Relaxed structures: amorphous Zr40Hf32Al28 oxynitride with 17% N

A learned potential made each cell by melting and quenching, and DFT then relaxed it at 0 K.

A cell of the glass, with its volume free (Al11Hf12N11O54Zr15), relaxed in r2SCAN+rVV10:
103
Lattice="10.8127 0 0 0 10.8127 0 0 0 10.8127" pbc="T T T"
O 7.073 0.51 0.014
O 2.487 10.185 0.127
O 5.189 9.272 0.178
O 10.615 10.146 0.322
Hf 7.92 6.952 0.377
Al 4.937 7.508 0.534
Hf 0.715 3.541 0.65
Zr 9.015 0.575 0.964
Hf 6.157 3.215 0.99
O 1.571 5.36 1.048
O 9.743 4.82 1.059
O 10.218 2.09 1.368
Al 1.205 9.874 1.44
Hf 10.751 6.715 1.482
Zr 4.187 10.553 1.455
O 7.091 5.037 1.587
N 4.02 6.372 1.62
O 1.317 8.113 1.643
N 4.933 1.561 1.75
O 6.429 7.621 1.772
O 1.817 2.281 1.888
O 7.651 2.196 2.11
O 9.081 7.713 2.175
O 7.853 10.268 2.604
O 2.585 10.456 2.616
O 5.019 3.932 2.682
Al 0.439 1.683 2.921
Hf 5.651 5.852 2.944
N 0.042 10.669 2.86
Hf 3.534 2.615 3.018
Zr 2.491 6.283 3.041
O 5.335 9.929 3.037
Al 6.706 8.796 3.162
Zr 8.427 3.833 3.252
Zr 6.44 0.98 3.44
O 0.397 6.245 3.453
O 2.425 4.216 3.59
Zr 9.574 9.248 3.631
N 10.278 3 3.902
O 2.617 8.188 3.947
O 7.215 5.263 4.164
O 5.865 7.541 4.224
Zr 1.736 9.969 4.43
O 1.819 1.568 4.482
O 4.549 1.75 4.527
O 3.995 6.068 4.509
N 7.584 2.53 4.616
O 7.864 8.688 4.676
O 0.213 8.533 4.865
Hf 1.075 3.722 5.1
Hf 4.118 8.142 5.25
Al 0.093 6.744 5.323
O 9.39 10.706 5.269
O 6.461 0.178 5.37
O 9.27 6.135 5.39
Zr 9.333 1.878 5.636
Hf 7.452 6.78 5.593
O 1.459 5.592 5.703
Al 3.233 1.425 5.839
N 3.232 10.198 5.785
O 5.189 4.009 5.852
Zr 6.126 2.285 6.214
Zr 3.652 5.021 6.428
N 2.552 3.159 6.54
O 5.558 8.808 6.611
Hf 7.852 10.033 6.587
O 10.643 3.133 6.688
N 3.304 7.242 6.933
O 4.525 1.242 7.11
N 8.077 1.372 7.104
O 6.273 6.15 7.177
O 0.043 7.12 7.2
O 7.998 8.018 7.178
Al 4.667 10.315 7.153
Al 1.665 7.103 7.875
O 9.573 9.697 8.015
O 6.315 3.02 8.089
Zr 4.946 7.453 8.188
Zr 1.253 3.146 8.253
O 1.175 1.173 8.426
O 6.572 10.485 8.381
O 4.352 5.333 8.453
Zr 9.401 7.58 8.537
O 4.121 9.471 8.591
O 1.804 5.524 8.7
O 1.336 8.704 8.837
Hf 7.54 1.596 9.043
Zr 6.387 4.803 9.012
Hf 0.09 10.527 9.162
N 8.291 5.805 9.36
O 10.526 3.595 9.664
Al 2.843 9.045 9.676
O 9.367 0.991 9.762
O 3.523 7.429 10.006
Al 6.597 9.826 10.034
O 2.261 3.397 10.149
O 5.982 6.759 10.108
Al 9.046 4.362 10.221
O 7.867 8.653 10.155
N 7.567 3.306 10.266
Zr 3.194 5.262 10.295
O 4.943 4.175 10.549
O 10 7.285 10.519

A cell of the glass, with its volume free (Al11Hf12N11O54Zr15), relaxed in r2SCAN+rVV10:
103
Lattice="10.7893 0 0 0 10.7893 0 0 0 10.7893" pbc="T T T"
Al 9.952 1.86 0.237
O 8.985 3.344 0.174
O 4.663 5.942 0.329
O 5.773 2.605 0.518
N 7.495 5.552 0.597
O 3.264 1.067 0.69
O 9.15 9.408 0.738
Hf 9.897 5.296 0.82
N 2.462 8.103 1.041
Zr 0.277 8.52 1.003
O 1.021 10.53 1.008
Hf 2.82 6.004 1.168
N 1.143 4.657 1.384
O 6.426 8.157 1.608
Zr 3.789 9.863 1.578
Hf 7.406 10.06 1.563
O 5.533 0.154 1.767
N 10.333 1.912 2.031
Al 6.066 1.927 2.201
O 10.404 6.916 2.152
O 7.712 1.133 2.356
Al 7.413 5.096 2.403
O 6.934 3.464 2.739
O 9.129 4.699 2.702
N 3.483 4.988 2.781
Zr 0.593 0.45 2.992
O 10.771 9.285 2.98
O 2.748 10.718 3.141
Zr 8.936 2.634 3.326
O 4.472 8.875 3.334
Hf 1.589 4.172 3.426
O 6.284 5.98 3.472
O 7.715 9.357 3.517
N 4.917 2.296 3.619
Zr 6.157 7.975 3.79
O 1.891 2.149 3.903
Al 3.443 1.351 4.009
Zr 10.42 7.574 4.064
Zr 4.803 4.37 4.151
O 9.72 0.877 4.373
O 0.701 5.74 4.441
O 10.694 3.303 4.58
Al 8.536 10.409 4.786
Zr 3.048 9.498 4.912
O 2.924 4.5 5.132
O 9.019 6.528 5.138
O 1.186 10.634 5.102
O 1.305 8.044 5.187
Al 5.718 1.621 5.268
O 8.111 3.796 5.389
O 3.862 7.588 5.426
N 4.207 0.439 5.46
O 9.53 9.061 5.5
N 7.275 0.696 5.735
O 6.676 8.579 5.823
Zr 0.662 1.736 5.94
Zr 9.886 4.69 5.852
Hf 2.196 6.219 6.017
O 5.512 3.211 6.074
N 6.386 6.172 6.569
Hf 8.159 7.261 6.832
Zr 0.514 9.258 6.8
Al 6.639 10.12 6.774
O 2.587 9.665 6.897
O 2.273 1.942 7.002
O 10.033 2.77 7.029
Hf 6.956 4.271 7.027
O 0.652 5.407 7.077
Zr 5.013 7.543 7.109
O 10.603 0.288 7.289
O 3.684 5.773 7.306
Hf 3.557 0.514 7.549
O 8.753 5.421 7.522
O 1.737 7.607 7.736
N 5.194 9.731 7.773
Zr 8.857 1.328 7.878
O 9.871 7.988 7.867
O 8.078 10.105 7.851
O 7.593 2.826 8.502
Hf 0.317 6.5 8.83
O 5.982 4.761 9
O 7.463 7.662 9.032
O 4.621 7.339 9.113
O 4.82 1.182 9.163
Hf 4.01 5.245 9.185
O 2.395 10.591 9.193
Zr 8.865 9.133 9.504
Al 5.503 10.318 9.467
Zr 2.708 8.464 9.591
O 0.619 8.747 9.727
O 9.272 0.745 9.79
O 0.092 4.721 9.781
O 2.222 6.298 9.843
N 3.173 3.624 10.066
O 0.78 2.103 10.31
Hf 7.136 3.737 10.331
O 6.995 9.97 10.323
Al 4.217 2.202 10.51
Al 1.408 3.753 10.499
O 9.897 7.016 10.479
O 4.389 9.414 10.493
Al 1.789 0.701 10.558
Hf 6.276 7.077 10.659

A cell of the glass, with its volume free (Al9Hf12N11O51Zr15), relaxed in r2SCAN+rVV10:
98
Lattice="10.7288 0 0 0 10.7288 0 0 0 10.7288" pbc="T T T"
O 8.121 2.581 0.101
O 3.694 8.294 0.122
O 6.036 10.296 0.223
Zr 2.014 3.688 0.308
O 5.303 2.428 0.39
Hf 9.833 1.149 0.545
Al 7.698 9.642 0.534
O 10.667 3.117 0.642
O 0.694 8.097 0.596
N 8.888 5.68 0.768
O 3.541 10.716 0.985
O 6.272 4.654 1.054
Hf 1.798 9.771 1.216
N 1.854 5.864 1.483
Zr 7.004 6.435 1.717
Zr 4.924 9.117 1.66
O 8.658 10.659 1.732
Hf 6.77 2.859 1.787
Zr 10.504 6.542 1.803
O 7.091 8.713 2.057
O 2.148 3.019 2.221
O 0.668 0.253 2.295
O 5.016 7.159 2.345
O 2.789 8.552 2.666
O 8.546 2.474 2.798
Zr 3.348 6.196 2.813
N 5.389 1.873 2.934
O 9.777 7.89 3.058
O 4.38 4.588 3.291
Hf 8.6 9.479 3.362
O 0.048 5.222 3.468
O 4.698 9.954 3.502
Hf 3.701 2.809 3.552
O 7.197 5.969 3.583
Hf 0.648 3.286 3.69
Al 0.759 0.291 4.053
O 9.731 0.293 4.338
O 1.796 1.662 4.395
Al 8.706 1.817 4.432
Hf 5.762 0.701 4.561
O 2.809 6.858 4.711
Zr 3.498 8.827 4.682
N 7.219 9.997 4.696
N 2.075 4.106 4.895
O 1.594 9.768 4.905
Al 6.514 6.457 5.073
O 7.134 2.069 5.212
O 9.995 2.775 5.187
Zr 0.963 5.883 5.243
O 4.46 2.261 5.486
O 5.171 7.607 5.546
O 7.792 7.473 5.796
O 0.087 7.811 5.862
O 5.879 5.176 6.062
O 4.86 10.215 6.081
N 10.073 5.361 6.456
Al 9.319 7.067 6.465
Al 1.085 9.093 6.49
Hf 6.667 9.133 6.489
Zr 2.752 2.97 6.615
Zr 5.978 3.225 6.736
O 2.817 8.766 6.784
Zr 4.009 6.104 6.926
O 1.974 5.836 7.073
Zr 9.78 3.359 7.263
O 2.698 0.926 7.36
O 7.864 2.928 7.413
Al 3.666 10.213 7.365
O 7.482 10.58 7.51
O 1.063 3.025 7.641
N 4.132 4.113 7.636
O 0.344 10.033 7.761
Hf 0.247 5.971 8.302
N 9.372 7.436 8.26
O 6.445 7.989 8.258
N 5.666 2.084 8.621
Zr 0.988 1.083 8.682
O 4.027 6.89 8.728
Zr 7.75 1.325 8.772
N 9.847 1.857 8.865
O 4.437 9.881 8.877
O 9.502 4.654 8.991
O 6.701 5.088 8.981
O 1.207 7.663 8.954
Hf 7.746 6.779 9.381
Al 5.043 8.2 9.445
Zr 10.321 8.926 9.562
Hf 5.268 3.991 9.733
O 1.217 5.094 9.79
O 2.685 2.051 9.953
O 8.64 10.626 10.035
Hf 4.513 0.908 10.111
Zr 2.471 6.735 10.338
N 0.641 10.685 10.412
Al 9.258 4.047 10.644
O 3.663 4.866 10.583
O 6.173 7.434 10.672
O 8.677 8.255 10.655

A cell of the glass, with its volume free (Al11Hf12N11O54Zr15), relaxed in r2SCAN+rVV10:
103
Lattice="10.7537 0 0 0 10.7537 0 0 0 10.7537" pbc="T T T"
Al 9.736 1.43 0.014
Hf 6.604 2.812 0.037
N 2.018 5.364 0.312
Al 9.192 7.538 0.305
O 4.641 3.603 0.429
Hf 10.605 4.9 0.44
O 6 6.116 0.581
O 0.404 0.558 0.747
N 8.802 5.858 0.89
O 9.077 9.145 0.934
O 5.995 9.369 1.043
O 10.567 2.975 1.084
O 8.304 0.885 1.154
Zr 4.841 7.746 1.209
N 2.866 1.22 1.414
O 7.492 3.457 1.763
O 5.571 1.709 2.068
Al 2.251 5.277 2.136
O 3.463 8.971 2.107
Al 4.463 3.187 2.198
Zr 7.297 5.453 2.216
Zr 1.163 1.997 2.308
O 0.5 5.366 2.425
Hf 4.052 0.087 2.548
O 2.777 3.647 2.563
Zr 9.945 9.588 2.69
Zr 7.552 1.641 2.825
O 0.627 8.16 2.831
O 3.379 6.414 2.907
O 6.065 7.096 2.988
O 5.404 4.437 3.109
O 8.764 7.887 3.246
O 0.229 0.431 3.256
O 8.141 10.473 3.582
Zr 10.305 6.522 3.844
O 5.505 10.003 3.79
O 8.443 5.357 3.924
Zr 2.632 8.175 3.854
Zr 7.065 8.626 4.062
O 4.085 1.541 4.225
O 2.654 10.164 4.163
O 8.928 2.172 4.304
N 1.286 2.298 4.456
Hf 5.017 5.881 4.523
O 6.582 1.521 4.835
O 0.414 4.936 5.004
Al 5.203 0.417 5.051
O 1.21 7.313 5.115
O 4.254 7.753 5.11
O 10.084 9.562 5.056
Hf 0.969 0.246 5.164
Zr 10.378 3.097 5.442
Zr 2.985 2.699 5.541
O 6.715 7.032 5.47
Hf 8.438 0.468 5.623
N 3.639 4.857 5.742
Al 8.055 5.698 5.684
O 6.434 4.574 5.796
O 9.464 6.893 5.796
O 7.161 9.589 5.905
Al 6.526 2.809 6.083
Al 10.708 8.204 6.267
O 8.895 4.202 6.408
Zr 1.736 5.59 6.42
O 2.447 1.017 6.536
N 10.223 1.118 6.513
O 4.8 10.469 6.599
O 1.183 9.548 6.679
O 4.901 2.565 6.895
O 1.308 3.525 6.957
Hf 5.612 8.33 6.996
N 7.488 1.771 7.274
Zr 4.88 4.762 7.601
Hf 2.927 10.059 7.636
N 0.928 6.881 7.727
O 3.707 8.281 7.705
O 9.732 8.657 7.806
N 5.786 6.566 7.974
Hf 5.757 0.812 8.177
Zr 10.502 10.531 8.212
Zr 8.487 3.626 8.358
O 8.655 5.822 8.455
Al 10.003 6.984 8.452
Al 1.021 3.127 8.648
N 3.192 5.198 8.626
O 6.371 9.663 8.554
O 3.804 0.516 9.04
N 6.547 4.072 9.079
O 0.336 1.585 9.191
O 10.548 4.225 9.223
O 1.526 9.948 9.187
Hf 6.946 6.179 9.524
Zr 2.205 6.854 9.47
O 9.072 0.081 9.574
O 2.397 2.805 9.702
O 7.882 7.957 9.914
O 6.31 0.994 10.086
O 8.569 2.665 10.103
O 10.656 7.051 10.163
Hf 2.12 0.855 10.293
Al 3.239 4.237 10.258
O 3.7 7.771 10.393
Hf 7.445 9.933 10.446

A cell of the glass, with its volume free (Al11Hf12N11O54Zr15), relaxed in r2SCAN+rVV10:
103
Lattice="10.8132 0 0 0 10.8132 0 0 0 10.8132" pbc="T T T"
O 1.77 5.682 0.046
Al 6.51 5.595 0.121
O 9.807 7.54 0.059
Al 6.936 2.305 0.235
O 0.516 2.959 0.279
O 3.66 3.373 0.294
O 7.015 8.283 0.392
Zr 10.385 0.996 0.522
O 6.291 3.892 0.516
N 4.721 6.124 0.515
Al 8.762 8.537 0.957
O 8.861 10.288 0.98
O 8.458 2.019 1.136
O 4.097 8.86 1.232
O 1.61 0.299 1.275
O 6.112 1.141 1.283
Al 4.603 4.363 1.362
Hf 2.701 7.106 1.538
Zr 1.018 4.432 1.652
Hf 4.587 10.732 1.746
O 7.058 6.085 1.757
N 9.811 4.429 2.022
O 3.011 5.034 2.113
Zr 5.752 7.669 2.103
Hf 7.732 0.332 2.37
O 0.882 6.502 2.368
O 6.204 9.734 2.563
N 9.14 8.051 2.719
N 10.295 1.064 2.843
Zr 8.781 5.936 2.806
O 1.942 8.713 2.995
Zr 9.208 2.825 3.08
O 5.017 3.925 3.052
Zr 1.366 10.806 3.225
N 4.162 6.955 3.293
O 3.589 0.141 3.504
O 7.221 2.051 3.624
O 1.518 3.907 3.723
Hf 0.182 7.656 3.982
O 7.877 4.507 4.126
Zr 3.465 5.033 4.087
Al 6.312 3.656 4.216
O 6.86 7.573 4.159
Al 8.249 8.753 4.189
O 0.127 9.696 4.395
N 8.166 10.598 4.435
O 10.021 5.87 4.503
Hf 3.221 8.26 4.574
O 1.381 1.039 5.008
N 9.884 2.672 5.106
Hf 9.98 0.489 5.226
O 3.418 2.607 5.189
N 1.833 6.999 5.21
Al 7.048 1.105 5.296
O 5.361 5.025 5.314
O 9.282 8.051 5.41
Hf 1.291 3.038 5.55
Zr 3.763 0.677 5.697
O 6.158 2.685 5.706
Hf 9.274 4.525 5.82
O 5.704 0.046 5.893
Hf 6.367 6.787 5.908
O 2.992 9.684 6.037
O 4.561 7.636 6.085
O 2.819 4.644 6.163
O 0.336 4.681 6.658
Al 1.649 5.897 6.673
Zr 4.578 3.523 6.765
O 7.839 5.637 6.79
O 7.858 1.164 6.934
O 9.904 10.075 6.996
Al 9.046 8.462 7.069
O 7.245 8.136 7.213
O 0.648 1.986 7.29
N 4.294 1.566 7.613
Zr 3.409 8.331 7.722
O 8.962 3.757 7.916
Hf 6.098 0.332 7.996
O 9.727 7.22 8.115
N 2.125 6.698 8.237
Zr 0.305 0.219 8.338
Al 8.382 2.127 8.337
Al 8.746 5.633 8.487
O 4.902 9.567 8.541
O 1.992 9.66 8.457
O 4.73 4.179 8.625
O 4.736 7.061 8.733
O 2.204 3.784 8.824
Hf 0.233 3.316 9.034
O 7.382 9.986 8.994
Zr 6.465 8.24 9.215
N 9.796 1.575 9.346
O 6.867 1.921 9.304
O 1.761 1.218 9.53
Zr 3.459 2.243 9.513
O 10.262 5.153 9.472
Zr 3.469 5.527 9.511
O 7.378 6.121 9.514
Zr 0.42 6.982 9.71
O 0.166 10.154 10.196
Hf 2.263 10.102 10.44
O 3.969 0.461 10.676
O 1.941 8.144 10.759

A cell of the glass, with its volume free (Al10Hf12N10O52Zr14), relaxed in r2SCAN+rVV10:
98
Lattice="10.396 0 0 0 10.396 0 0 0 10.396" pbc="T T T"
O 2.379 0.946 0.029
O 2.453 8.674 0.084
O 4.446 2.667 0.281
O 1.924 3.382 0.285
Zr 0.517 4.975 0.423
Al 8.917 2.702 0.458
O 9.1 6.028 0.465
N 7.128 3.516 0.75
O 7.587 9 0.865
Zr 1.128 9.955 1.069
Hf 6.18 1.722 1.257
Hf 3.108 7.018 1.262
O 4.895 8.194 1.261
O 8.31 1.16 1.368
O 4.443 5.344 1.368
O 6.979 6.641 1.41
O 4.364 0.564 1.657
Hf 8.95 7.662 1.693
Zr 2.88 2.356 1.752
N 9.853 3.688 1.796
O 1.036 6.521 1.934
Zr 8.04 4.77 2.261
O 1.147 1.198 2.415
N 10.055 9.273 2.49
O 2.436 9.33 2.631
Al 5.994 7.649 2.656
O 4.853 3.294 3.041
Zr 8.243 10.293 3.012
O 6.482 1.012 3.247
Al 4.004 10.009 3.157
O 1.973 3.437 3.254
Al 4.563 5.134 3.326
O 3.443 6.65 3.276
O 7.567 8.35 3.278
N 9.091 6.246 3.413
Hf 10.296 2.622 3.563
O 6.076 6.098 3.624
Al 0.495 6.485 3.625
O 8.225 3.321 3.738
O 5.129 8.836 3.849
Zr 0.992 9.963 4.136
O 3.909 1.04 4.191
Al 5.361 2.014 4.206
O 9.498 0.801 4.253
O 0.924 7.922 4.566
O 1.475 5.616 4.886
Hf 7.717 6.726 5.016
O 1.546 1.37 5.116
O 3.939 4.92 5.104
Hf 2.868 7.264 5.2
Hf 2.183 3.532 5.258
O 2.75 9.349 5.254
N 0.034 3.576 5.479
Al 5.579 9.02 5.578
O 6.149 2.554 5.696
Zr 8.124 3.525 5.773
O 7.247 8.573 5.843
N 6.884 5.129 6.022
O 5.212 0.131 6.349
O 4.639 7.713 6.293
Zr 3.076 0.674 6.452
N 3.532 2.714 6.562
N 9.093 6.858 6.586
Hf 5.146 4.124 6.688
Zr 0.357 5.657 6.678
O 8.354 2.03 7.156
Al 8.481 8.613 7.189
N 2.291 6.899 7.274
O 9.183 4.448 7.381
O 10.18 9.239 7.369
Hf 6.308 1.234 7.776
O 7.723 10.155 7.848
O 1.422 1.567 7.884
Al 3.957 8.01 7.907
Hf 10.084 2.63 7.98
O 1.516 4.261 8.006
O 2.825 9.431 8.037
O 6.131 3.202 8.3
O 4.176 1.166 8.432
O 4.007 4.419 8.537
Zr 1.042 8.399 8.546
Al 2.779 5.688 8.599
Hf 8.603 5.865 8.717
Hf 2.821 2.653 8.847
O 0.15 6.479 8.794
O 5.244 8.97 8.801
O 7.976 7.917 8.865
O 6.651 5.762 9.232
O 4.252 6.812 9.237
O 9.54 1.469 9.637
O 9.554 3.912 9.595
Zr 8.316 10.187 9.767
N 6.339 0.708 9.906
Zr 6.199 7.591 10.013
Zr 4.147 10.254 9.983
Zr 5.471 4.378 10.158
O 2.216 5.909 10.234
O 10.187 9.035 10.192
